Relaxed structures: RuSi3 on amorphous HfSiO4

The learned potential PET-MAD made the oxide and the electrode by melting and quenching. DFT then relaxed the atoms toward forces of 0.1 eV/Å.

A periodic stack of oxide and electrode (Hf19O76Ru22Si84), relaxed in r2SCAN:
201
Lattice="10.5 0 0 0 10.5 0 0 0 27.9762" pbc="T T T"
O 9.914 7.591 0
O 9.942 2.871 0.234
Hf 8.13 6.056 0.243
O 1.259 9.84 0.193
O 6.764 4.67 0.513
O 4.121 8.309 0.535
Si 5.487 3.724 0.752
O 4.064 4.619 0.881
O 9.227 0.005 1.303
Hf 0.733 6.553 1.573
O 2.867 6.552 1.735
O 7.288 7.323 1.734
Si 1.479 9.935 1.815
Hf 9.728 1.924 1.887
Hf 7.558 9.329 1.871
O 9.449 5.719 2.013
O 5.7 9.818 2.045
O 5.583 2.958 2.149
Si 4.325 8.934 2.087
O 1.529 4.542 2.228
Si 3.083 5.001 2.212
O 0.603 8.605 2.286
O 3.008 9.85 2.25
O 0.993 0.898 2.399
O 7.894 1.96 2.524
Si 6.793 2.902 3.248
O 4.437 7.971 3.364
O 7.332 4.419 3.535
O 3.913 4.666 3.534
O 8.553 8.69 3.519
O 10.329 2.884 3.56
Hf 7.65 6.381 3.615
O 1.004 6.624 3.694
Hf 0.12 4.824 4.143
Hf 10.337 8.216 4.247
Hf 1.48 1.78 4.332
O 3.37 1.618 4.357
O 1.162 9.868 4.483
O 6.31 2.112 4.56
O 9.284 6.418 4.705
O 1.863 3.894 4.893
O 6.438 6.939 5.004
Si 3.388 4.549 5.113
Hf 4.685 7.634 5.33
O 3.481 6.077 5.616
O 4.561 9.98 5.561
Hf 4.819 1.648 5.689
O 4.231 3.522 6.009
Si 1.041 10.084 6.097
O 0.961 1.188 6.168
O 10.199 9.114 6.257
Si 10.004 4.301 6.684
O 2.27 9.418 6.872
Si 3.878 9.671 7.031
O 4.533 8.246 7.313
O 4.088 0.67 7.706
Si 6.875 4.683 7.886
Si 9.351 9.078 7.857
Si 0.925 5.583 8.044
Si 7.133 2.196 8.147
Si 0.042 2.847 8.393
Si 8.976 5.619 8.441
Si 9.161 0.889 8.715
Si 2.172 3.806 9.048
Ru 10.412 7.376 9.232
Si 3.648 1.11 9.366
Si 0.466 9.736 9.51
Si 5.597 4.633 9.847
Si 2.279 7.719 9.77
Si 8.091 3.678 9.959
Si 5.517 2.306 10.148
Si 3.556 5.74 10.07
Ru 10.329 4.551 10.279
Si 8.361 7.878 10.333
Si 6.87 9.709 10.469
Ru 7.746 1.46 10.588
Ru 2.518 10.044 10.623
Ru 7.455 5.683 11.038
Si 4.735 9.164 11.057
Si 2.171 3.972 11.377
Si 0.727 6.483 11.482
Si 5.367 6.921 11.513
Si 9.833 2.546 11.562
Ru 10.342 8.754 11.718
Si 0.57 0.604 11.835
Si 2.762 1.613 12.077
Si 8.333 10.134 12.328
Ru 2.953 6.058 12.385
Si 2.279 8.408 12.369
Si 5.034 2.692 12.515
Si 9.331 4.938 12.499
Si 8.562 7.344 12.662
Si 7.641 2.3 12.912
Si 6.505 4.531 12.99
Ru 6.27 8.878 13.046
Si 6.272 0.609 13.817
Si 4.724 6.882 13.823
Ru 10.115 0.067 13.968
Si 1.355 1.723 14.031
Si 3.926 4.278 14.002
Si 0.323 8.249 13.995
Si 4.187 9.666 14.05
Ru 9.61 3.131 14.086
Ru 3.939 1.543 14.252
Si 1.574 5.707 14.287
Ru 9.719 6.153 14.586
Si 7.183 7.322 14.578
Ru 2.644 7.992 14.652
Ru 5.837 5.277 15.268
Si 8.699 1.248 15.371
Ru 2.062 3.534 15.43
Si 1.425 9.999 15.4
Si 8.104 4.614 15.536
Ru 7.368 9.83 15.715
Ru 5.233 7.981 15.914
Si 5.58 1.049 16.018
Si 0.015 4.337 16.092
Si 9.899 7.747 16.378
Si 3.685 4.845 16.548
Ru 3.563 10.158 16.463
Si 6.351 3.192 16.599
Ru 1.452 6.17 16.706
Ru 7.738 6.866 16.721
Si 3.274 2.023 16.8
Ru 9.978 10.031 16.907
Ru 8.943 2.888 17.089
Si 3.154 7.777 17.092
Si 5.575 6.327 17.516
Si 5.753 9.694 17.643
Si 1.092 2.764 17.747
Si 7.984 0.751 17.827
Si 1.593 0.328 17.852
Si 8.052 8.832 17.93
Si 8.61 5.16 18.154
Si 0.837 8.293 18.243
Si 4.92 2.809 18.508
Si 2 4.853 18.764
Si 7.456 3.206 18.904
Si 0.126 6.158 18.923
Si 4.386 5.003 19.043
Si 2.943 9.269 18.997
Si 6.337 1.082 19.605
O 9.648 9.539 20.628
O 4.907 5.611 20.668
O 7.658 7.495 20.813
O 1.376 1.127 21.36
Si 8.897 8.349 21.416
O 2.902 3.304 21.567
Hf 10.087 0.565 21.838
Hf 6.615 6.122 21.787
O 7.679 4.531 21.892
Hf 3.339 5.14 21.908
O 9.221 2.326 21.962
O 9.964 7.314 22.034
Si 2.533 1.864 22.19
O 1.87 6.318 22.242
O 3.88 0.999 22.354
O 10.289 4.713 22.438
Si 8.967 3.797 22.54
O 8.317 9.264 22.682
Si 0.348 6.207 22.772
O 4.901 5.779 23.198
O 5.786 9.246 23.353
O 7.202 7.01 23.473
Hf 5.243 0.578 23.64
O 0.099 10.471 23.604
O 6.786 1.761 23.733
O 2 2.135 23.726
Si 7.23 8.596 23.695
O 3.209 4.376 24.141
O 8.562 3.682 24.151
O 0.366 6.41 24.368
Si 4.685 5.034 24.65
Si 7.173 2.968 24.729
O 5.879 3.955 24.779
Si 2.203 3.248 24.861
Si 0.582 10.254 25.096
O 7.633 8.996 25.216
O 0.776 3.751 25.339
O 2.174 10.242 25.318
O 4.667 0.981 25.49
O 0.012 8.81 25.735
O 4.414 5.755 26.047
O 10.242 0.725 26.16
O 7.761 2.59 26.172
O 3.008 2.851 26.198
Hf 0.457 6.834 26.248
O 5.241 8.955 26.282
Hf 9.622 3.325 26.354
O 2.412 7.749 26.47
Si 6.779 8.577 26.542
Si 4.149 1.861 26.767
O 9.394 5.292 26.764
Hf 3.393 9.581 26.756
O 7.023 7.036 26.917
O 5.281 2.754 27.47
Hf 9.791 9.706 27.491
Hf 3.458 6.516 27.65
O 1.513 5.828 27.708
O 7.638 9.391 27.716
O 3.584 0.762 27.786

A periodic stack of oxide and electrode (Hf19O76Ru22Si84), relaxed in r2SCAN:
201
Lattice="10.5 0 0 0 10.5 0 0 0 26.8665" pbc="T T T"
O 5.57 3.811 0.09
Si 3.977 4.157 0.195
O 7.606 5.354 0.242
Si 7.185 3.787 0.305
Si 6.724 6.724 0.265
O 3.723 8.405 0.286
Si 3.164 9.921 0.29
O 3.511 5.726 0.388
O 7.636 7.967 0.67
O 0.498 5.973 0.771
O 6.911 0.244 0.919
Si 0.112 10.156 0.891
O 4.128 0.411 1.164
Si 3.992 7.07 1.2
O 1.767 10.101 1.201
O 5.566 6.731 1.426
O 10.394 1.1 1.629
O 3.59 3.464 1.627
O 7.827 3.209 1.669
O 9.831 9.082 1.776
Si 5.58 0.427 1.889
O 0.784 3.249 2.24
Hf 7.895 9.178 2.162
Hf 0.734 5.208 2.538
O 3.2 7.368 2.566
Hf 9.31 2.531 2.724
O 5.741 9.562 2.786
Hf 1.655 1.204 2.876
O 5.634 1.69 2.86
O 8.378 0.548 3.215
Si 3.569 3.763 3.196
O 2.57 4.985 3.512
O 9.6 4.507 3.619
O 3.105 2.326 3.848
O 7.529 8.096 3.817
O 0.792 6.756 3.943
O 4.937 4.004 4.045
O 1.925 10.195 4.045
O 0.243 1.699 4.23
O 5.121 6.828 4.388
Hf 2.98 6.94 4.516
O 8.047 2.622 4.577
Si 8.006 0.973 4.733
Hf 5.098 1.914 4.765
Hf 5.519 9.02 4.797
O 4.188 0.237 5.206
O 6.561 0.437 5.152
Si 7.85 7.497 5.298
O 7.59 5.851 5.411
Hf 9.112 4.348 5.528
Si 0.238 7.099 5.452
Hf 5.503 5.311 5.613
O 9.369 7.927 5.569
O 3.829 8.409 5.645
O 9.085 0.495 5.809
Si 10.429 1.409 5.837
O 1.505 7.971 5.936
Hf 2.46 9.916 5.929
O 3.521 5.659 6.08
O 10.441 5.663 6.125
O 6.741 8.245 6.194
O 5.644 3.157 6.338
O 10.105 2.895 6.35
O 1.026 0.594 6.622
Si 2.446 3.363 7.835
Si 3.322 5.511 7.832
Si 5.605 2.574 7.99
Si 3.518 1.31 8.22
Si 5.739 5.568 8.383
Si 7.954 9.247 8.407
Si 7.36 1.123 8.65
Si 0.527 3.755 9.028
Si 1.893 7.065 9.041
Si 9.063 2.661 9.14
Si 8.636 5.415 9.289
Ru 6.966 3.735 9.583
Ru 4.19 4.007 9.702
Si 6.614 7.253 9.834
Ru 8.937 7.719 9.845
Si 0.306 9.235 9.793
Si 2.433 2.372 10.174
Ru 0.267 5.623 10.386
Si 9.548 0.647 10.508
Si 4.86 9.655 10.493
Ru 7.163 9.96 10.488
Si 2.622 5.374 10.72
Si 3.433 7.774 10.755
Si 6.562 1.681 11.144
Ru 0.122 2.752 11.248
Si 8.267 3.362 11.612
Si 5.475 5.062 11.604
Ru 7.774 5.736 11.584
Si 1.816 9.224 11.613
Si 3.36 0.564 11.683
Si 4.49 2.71 11.747
Si 10.466 7.551 11.719
Ru 5.614 7.678 11.928
Si 8.215 8.501 12.024
Si 9.984 4.844 12.483
Ru 8.52 1.128 12.652
Si 1.694 3.512 12.893
Ru 1.746 5.859 12.87
Si 3.983 6.524 13.14
Si 4.833 9.664 13.14
Si 0.437 1.275 13.192
Si 7.302 6.943 13.586
Si 0.992 8.186 13.717
Ru 2.246 10.297 13.722
Ru 4.033 4.036 13.756
Si 6.536 0.619 13.92
Si 8.773 9.73 14.098
Si 3.733 1.605 14.251
Ru 8.574 5.054 14.342
Si 8.118 2.685 14.531
Si 6.245 4.465 14.804
Si 0.534 4.729 14.813
Ru 1.64 2.479 15.032
Ru 4.462 8.153 15.055
Si 3.574 5.836 15.438
Ru 5.646 2.215 15.489
Si 9.488 7.041 15.5
Si 6.833 9.012 15.479
Ru 1.501 6.851 15.639
Ru 10.483 9.275 15.642
Si 2.483 9.149 15.845
Si 10.323 1.128 15.872
Ru 6.947 6.696 15.88
Si 3.599 3.472 16.151
Ru 9.671 3.325 16.405
Si 5.17 10.412 16.431
Si 7.593 2.282 17.081
Si 8.457 5.266 17.054
Ru 3.423 1.373 17.237
Si 0.387 5.398 17.214
Si 5.071 7.051 17.209
Si 1.417 10.443 17.514
Si 1.153 2.358 17.639
Si 7.385 0.046 17.7
Si 9.155 8.984 17.778
Si 5.342 2.894 17.86
Si 4.177 4.972 17.914
Si 1.835 7.393 17.937
Ru 3.835 8.942 17.938
Si 7.656 7.218 18.153
Si 0.577 9.006 19.114
Si 5.648 10.226 19.244
Si 2.32 5.385 19.274
Si 3.625 0.846 19.532
Si 5.833 7.944 19.542
Si 3.634 7.318 19.925
O 9.671 4.261 20.155
Si 2.617 9.369 20.233
Hf 0.755 3.168 20.402
O 0.069 1.352 20.622
O 3.042 2.063 20.582
O 9.572 6.933 20.612
O 7.335 5.366 20.984
Si 8.93 5.433 20.956
O 8.115 0.727 21.524
O 4.205 4.142 21.739
Si 9.63 1.184 21.934
O 6.421 2.754 21.951
Si 3.294 2.876 21.971
Si 10.191 7.072 22.132
O 1.275 7.207 22.244
O 1.753 3.468 22.259
Hf 6.031 4.685 22.308
Si 6.899 1.311 22.434
O 9.578 2.718 22.55
O 9.593 5.544 22.519
O 5.688 0.269 22.624
O 10.261 0.183 23.008
O 9.459 8.214 23
O 3.516 2.017 23.336
O 2.446 9.641 23.302
O 4.787 6.123 23.387
O 7.014 7.526 23.48
Hf 2.591 7.504 23.688
Hf 4.193 0.092 23.921
O 7.644 1.59 23.917
O 7.206 4.567 23.898
Hf 8.729 3.468 24.2
Si 5.599 7.251 24.204
Si 8.378 8.058 24.204
O 4.507 8.47 24.171
Hf 1.759 3.52 24.426
O 1.979 5.71 24.524
Hf 0.923 10.331 24.53
O 0.977 1.803 24.802
O 7.966 9.44 24.927
O 10.402 4.325 25.063
O 1.248 8.086 25.072
O 9.065 6.998 25.222
O 5.468 0.51 25.414
Hf 7.315 0.616 25.683
Hf 0.351 6.291 25.693
O 5.922 6.893 25.746
O 2.84 10.463 25.696
O 3.13 3.526 25.875
O 7.881 2.784 26.064
O 10.24 10.209 26.225

A periodic stack of oxide and electrode (Hf19O76Ru22Si84), relaxed in r2SCAN:
201
Lattice="10.5 0 0 0 10.5 0 0 0 26.8519" pbc="T T T"
O 6.438 1.49 0.003
O 6.075 7.005 0.1
Si 2.139 7.735 0.082
Hf 5.869 3.545 0.195
O 9.251 8.614 0.233
O 4.275 0.221 0.295
O 9.332 1.041 0.486
O 6.605 9.505 0.585
O 4.484 5.067 0.935
Si 5.735 0.334 0.953
O 2.127 9.118 0.96
O 9.427 6.325 1.306
Si 6.138 8.09 1.317
O 2.387 6.676 1.424
Hf 2.633 0.774 1.54
O 3.419 2.595 1.537
O 0.719 4.045 1.524
Hf 2.619 4.438 1.753
O 6.737 4.017 1.962
O 4.692 8.266 1.979
Si 9.719 1.109 2.079
O 0.824 0.977 2.246
Hf 9.522 4.447 2.428
O 7.278 7.739 2.368
O 5.805 0.665 2.508
Hf 9.128 8.328 2.536
O 9.179 2.517 2.66
O 9.035 10.26 2.688
Hf 2.782 8.184 2.804
O 0.728 8.101 3.23
O 3.249 10.172 3.349
Si 6.401 4.438 3.497
O 5.458 5.783 3.559
O 2.926 4.322 3.692
O 0.052 5.098 3.912
O 7.824 4.993 4.13
Hf 5.309 10.295 4.21
O 5.845 3.18 4.349
O 3.416 7.196 4.399
O 9.128 8.063 4.547
Si 4.996 6.943 4.6
O 5.673 8.422 4.583
O 1.95 2.116 4.812
Si 0.224 8.184 4.82
Si 2.571 3.577 5.062
O 0.925 9.516 5.372
O 6.754 0.631 5.454
Si 0.33 5.345 5.48
O 4.271 0.772 5.628
Hf 2.262 0.415 5.721
O 0.7 6.908 5.675
O 1.595 4.486 5.975
O 5.477 6.334 6.063
Hf 5.733 2.369 6.181
O 3.83 3.434 6.169
Hf 7.699 5.505 6.168
O 9.537 4.921 6.324
O 6.853 3.942 6.746
Si 7.678 0.121 6.839
Si 9.18 1.842 7.266
Si 4.538 6.273 7.574
Si 3.741 4.048 7.833
Si 2.763 7.938 7.778
Si 0.885 1.262 7.854
Si 8.856 7.007 8.42
Si 2.962 10.235 8.589
Si 0.85 7.198 8.833
Ru 7.548 9.088 8.775
Ru 7.211 1.392 8.94
Si 9.568 10.402 8.881
Si 6.09 7.241 9.041
Si 5.054 2.557 9.19
Si 2.019 2.85 9.288
Si 5.304 10.184 9.269
Si 2.71 6.259 9.811
Si 7.016 3.694 9.882
Si 9.235 2.054 9.996
Ru 0.991 0.651 10.184
Si 8.625 5.467 10.277
Ru 2.4 8.635 10.278
Si 0.086 4.033 10.45
Si 8.55 8.201 10.761
Si 7.13 10.32 10.849
Ru 3.558 2.2 11.155
Si 2.504 4.383 11.167
Si 5.849 6.131 11.16
Si 0.262 8.973 11.219
Si 4.045 7.574 11.672
Ru 6.787 2.182 11.779
Ru 4.951 9.791 11.755
Si 5.075 3.97 11.953
Si 2.635 10.271 12.002
Ru 9.871 2.366 12.274
Ru 7.891 6.539 12.393
Si 10.318 6.553 12.469
Si 1.647 1.863 12.638
Si 7.946 4.003 12.781
Si 7.036 8.815 12.803
Si 8.215 0.674 12.875
Si 0.622 4.374 12.945
Si 4.852 1.374 13.11
Si 10.448 10.39 13.141
Ru 3.021 3.975 13.406
Si 3.304 6.431 13.667
Si 1.336 7.821 13.88
Si 4.179 9.218 13.967
Si 6.111 5.903 14.134
Ru 5.795 3.398 14.272
Si 8.989 7.49 14.424
Ru 1.986 10.137 14.441
Si 9.614 3.123 14.736
Ru 8.328 9.781 14.741
Ru 8.222 5.2 14.843
Si 6.798 1.267 14.917
Si 2.475 2.023 14.906
Si 1.379 4.35 15.258
Si 4.191 4.662 15.415
Si 6.12 9.175 15.403
Ru 4.534 0.762 15.473
Si 10.403 0.224 15.747
Ru 4.678 7.072 15.764
Ru 0.236 8.299 15.878
Si 2.052 6.575 16.101
Si 7.192 3.595 16.293
Si 3.432 9.211 16.404
Ru 8.488 1.609 16.486
Si 9.595 6.283 16.527
Ru 0.678 2.494 16.555
Si 7.152 6.19 16.645
Si 2.806 1.849 17.291
Ru 4.761 3.155 17.328
Si 7.91 9.893 17.313
Si 6.158 1.174 17.418
Ru 1.61 10.291 17.546
Ru 5.478 9.325 17.65
Si 0.337 4.528 17.699
Si 4.061 5.414 17.733
Si 1.255 8.049 17.96
Si 5.708 7.068 18.264
Si 9.932 0.486 18.363
Si 9.209 2.807 18.425
Si 6.415 4.534 18.466
Si 1.962 5.931 18.623
Si 3.638 10.091 18.962
Si 3.925 2.583 19.538
Si 8.255 4.285 20.075
O 4.083 0.94 20.155
O 2.442 2.871 20.221
O 4.957 3.426 20.49
O 3.383 9.182 20.534
O 7.562 3.167 21.3
O 2.1 6.81 21.42
Si 3.334 7.842 21.438
O 4.772 7.092 21.493
O 10.294 2.367 21.935
Hf 1.707 2.569 22.002
Hf 3.947 0.142 22.148
Hf 5.731 3.564 22.206
O 8.319 0.078 22.408
O 5.786 9.919 22.496
O 1.982 0.582 22.606
Hf 8.555 2.011 22.672
O 6.707 5.595 22.715
Si 1.475 6.024 22.72
O 3.899 2.504 22.781
O 1.803 4.447 22.774
O 10.423 6.365 22.835
Si 5.298 6.388 22.867
O 3.19 8.654 22.886
O 4.412 5.006 22.968
O 7.749 8.018 23.095
Si 7.269 9.556 23.088
O 6.431 2.099 23.429
Hf 8.596 6.214 23.503
O 8.7 4.089 23.825
O 2.392 6.483 24.004
O 4.923 7.378 24.108
O 3.942 0.234 24.263
O 1.73 2.47 24.374
Hf 3.452 3.9 24.419
Si 3.318 7.787 24.394
Hf 1.836 0.269 24.668
O 7.151 10.04 24.713
O 8.707 1.761 24.782
Hf 5.597 1.017 24.903
O 10.485 10.151 24.853
Si 8.807 3.325 25.267
O 2.421 8.847 25.282
O 8.895 6.507 25.418
O 4.619 2.657 25.506
O 5.114 5.023 25.458
Si 1.265 2.901 25.939
O 10.27 3.486 25.939
Hf 8.891 10.334 25.924
O 3.53 7.086 26.131
O 7.627 3.823 26.231
O 2.337 4.1 26.182
O 0.764 7.124 26.333
O 1.651 1.393 26.504
Si 4.79 6.122 26.59
Si 9.691 7.06 26.712

A periodic stack of oxide and electrode (Hf19O76Ru22Si84), relaxed in r2SCAN:
201
Lattice="10.5 0 0 0 10.5 0 0 0 27.6823" pbc="T T T"
Si 9.021 8.556 0.148
O 1.967 2.823 0.382
O 8.6 10.134 0.363
Hf 7.641 3.842 0.525
O 5.85 7.551 0.646
O 1.354 0.099 0.885
O 4.407 1.57 0.889
Hf 0.224 4.028 1.093
O 2.801 7.703 1.258
O 7.364 1.889 1.421
Si 7.737 0.291 1.538
O 8.825 7.749 1.511
O 5.914 3.989 1.841
O 8.923 4.797 1.797
Hf 4.842 8.764 1.77
Hf 2.291 1.508 1.866
O 6.21 10.283 1.901
O 0.811 6.132 2.359
O 3.442 10.181 2.534
Hf 5.516 2.054 2.559
O 0.595 2.556 2.576
Si 2.209 6.924 2.57
O 8.594 0.056 2.896
Hf 9.205 6.431 2.954
O 3.6 2.755 3.06
O 3.447 6.081 3.251
Hf 5.412 5.164 3.514
O 7.125 6.18 3.479
O 5.133 8.1 3.607
O 2.056 8.239 3.663
Si 2.639 9.8 3.885
O 1.805 0.712 3.974
O 8.819 8.121 4.148
O 5.014 1.053 4.283
O 8.593 2.521 4.323
O 6.132 3.42 4.314
Si 8.703 9.734 4.295
Hf 10.42 1.833 4.441
O 9.612 5.397 4.611
O 9.936 10.46 4.998
Hf 3.262 2.373 5.065
Hf 6.888 7.543 5.087
O 7.243 9.688 5.074
Hf 3.695 7.408 5.184
O 3.473 9.559 5.235
Si 7.381 2.929 5.315
O 5.306 6.161 5.294
O 1.278 2.902 5.459
O 3.517 4.138 5.624
O 2.093 6.46 5.727
Hf 5.598 0.179 5.929
Si 8.989 5.337 6.102
O 6.862 1.676 6.178
O 7.854 4.152 6.239
O 8.075 6.667 6.371
O 5.413 8.509 6.418
Hf 1.716 4.753 6.569
O 4.21 1.545 6.751
O 10.26 5.005 7.04
Si 9.499 1.387 7.667
Si 4.472 8.284 7.842
Si 2.296 9.272 7.962
Si 1.213 0.78 8.284
Si 4.469 2.285 8.276
Si 4.05 6.003 8.437
Si 5.782 4.295 8.543
Si 2.254 2.848 8.705
Si 8.308 10.017 8.651
Si 0.932 7.675 8.843
Si 9.506 3.168 9.336
Si 5.995 0.213 9.359
Si 1.942 5.601 9.362
Si 7.271 6.617 9.65
Ru 9.251 7.964 9.739
Si 5.309 7.824 9.884
Si 9.64 5.54 10.083
Ru 8.176 1.464 10.152
Ru 1.391 9.781 10.23
Si 5.942 2.549 10.347
Ru 7.473 4.325 10.283
Ru 1.015 3.804 10.594
Ru 3.101 7.183 10.679
Si 0.359 1.416 10.82
Si 9.521 9.973 10.839
Si 3.291 0.3 11.037
Si 3.314 2.73 11.143
Si 7.416 8.206 11.438
Ru 5.323 9.501 11.476
Si 9.869 7.281 11.93
Si 6.858 0.586 11.981
Si 4.405 5.904 11.993
Si 1.502 5.753 12.074
Si 7.118 5.87 12.095
Si 1.479 8.369 12.108
Si 8.127 2.904 12.166
Ru 5.262 3.77 12.299
Ru 9.434 4.96 12.487
Ru 9.141 0.813 12.691
Si 0.104 2.905 12.788
Si 3.864 9.535 13.419
Si 9.928 9.215 13.482
Si 6.076 8.445 13.59
Ru 2.918 7.202 13.699
Si 4.356 2.178 13.81
Ru 8.29 7.383 13.762
Ru 6.814 1.838 14.031
Si 7.309 4.205 13.97
Si 3.675 4.685 14.077
Ru 5.658 6.104 14.115
Ru 1.252 4.633 14.269
Si 7.823 10.091 14.388
Si 1.569 9.111 14.484
Si 1.097 2.215 14.808
Ru 2.841 0.568 14.884
Si 9.6 5.529 14.887
Si 4.354 7.85 15.393
Ru 9.331 1.169 15.511
Si 1.379 6.827 15.517
Ru 5.645 9.908 15.644
Ru 3.287 3.172 15.923
Si 5.352 1.81 15.972
Si 7.757 2.837 16.008
Ru 7.545 5.236 16.029
Ru 10.085 8.667 16.023
Si 7.809 7.731 16.134
Si 5.029 4.905 16.254
Si 0.857 0.224 16.393
Si 1.197 4.173 16.642
Si 8.119 10.117 16.804
Si 3.629 10.156 16.896
Ru 5.72 7.077 17.066
Si 10.013 2.624 17.372
Si 2.806 1.653 17.772
Si 1.886 6.346 17.801
Si 8.18 3.929 18.129
Si 10.043 7.324 18.066
Si 6.219 10.49 18.063
Si 6.396 2.362 18.189
Si 4.333 3.414 18.189
Si 7.873 6.252 18.295
Si 2.721 8.55 18.288
Si 4.146 5.687 18.526
Si 0.534 9.399 18.491
Si 0.758 1.238 18.82
Si 5.023 8.632 18.904
Si 5.917 6.671 19.712
O 0.628 4.554 20.606
O 8.643 3.837 21.044
O 9.016 6.469 20.984
O 7.684 9.348 21.004
O 3.13 3.233 21.107
Si 9.707 5.035 21.287
O 5.516 0.52 21.579
Si 1.876 4.143 21.602
O 6.128 3.353 21.673
O 7.976 1.43 21.76
Si 7.076 0.079 21.858
Si 7.68 2.999 22.021
Hf 4.608 2.248 22.113
Hf 7.916 7.712 22.124
O 2.388 5.567 22.195
O 1.231 3.263 22.83
O 9.991 5.09 22.861
O 2.234 8.108 22.959
O 6.282 7.064 23.055
O 2.608 1.147 23.38
O 7.29 9.921 23.376
Si 2.359 6.574 23.45
O 7.987 3.38 23.575
O 9.229 7.486 23.61
O 3.707 3.363 23.793
O 5.69 1.807 23.927
Si 2.21 2.645 23.928
Hf 2.711 9.718 23.967
Si 9.949 6.115 24.089
O 3.833 6.389 24.172
Si 5.448 6.492 24.304
O 4.575 9.454 24.311
O 1.057 6.285 24.45
O 6.102 4.938 24.52
Hf 6.046 0.067 24.785
Si 7.654 4.285 24.865
O 8.877 5.326 25.116
O 1.675 2.911 25.422
Hf 4.993 3.195 25.388
O 5.767 7.214 25.706
O 1.952 9.515 25.664
O 4.196 1.409 25.99
O 7.052 3.289 26.056
O 3.718 4.162 26.515
Si 2.162 3.779 26.741
O 7.963 8.003 26.725
O 6.212 0.229 26.785
Si 6.687 7.05 27.046
O 1.175 4.951 27.23
Si 4.701 0.578 27.298
O 7.127 5.534 27.309
O 0.035 8.376 27.347
Hf 1.852 9.051 27.569
O 3.956 9.687 27.639
O 9.436 3.177 27.654
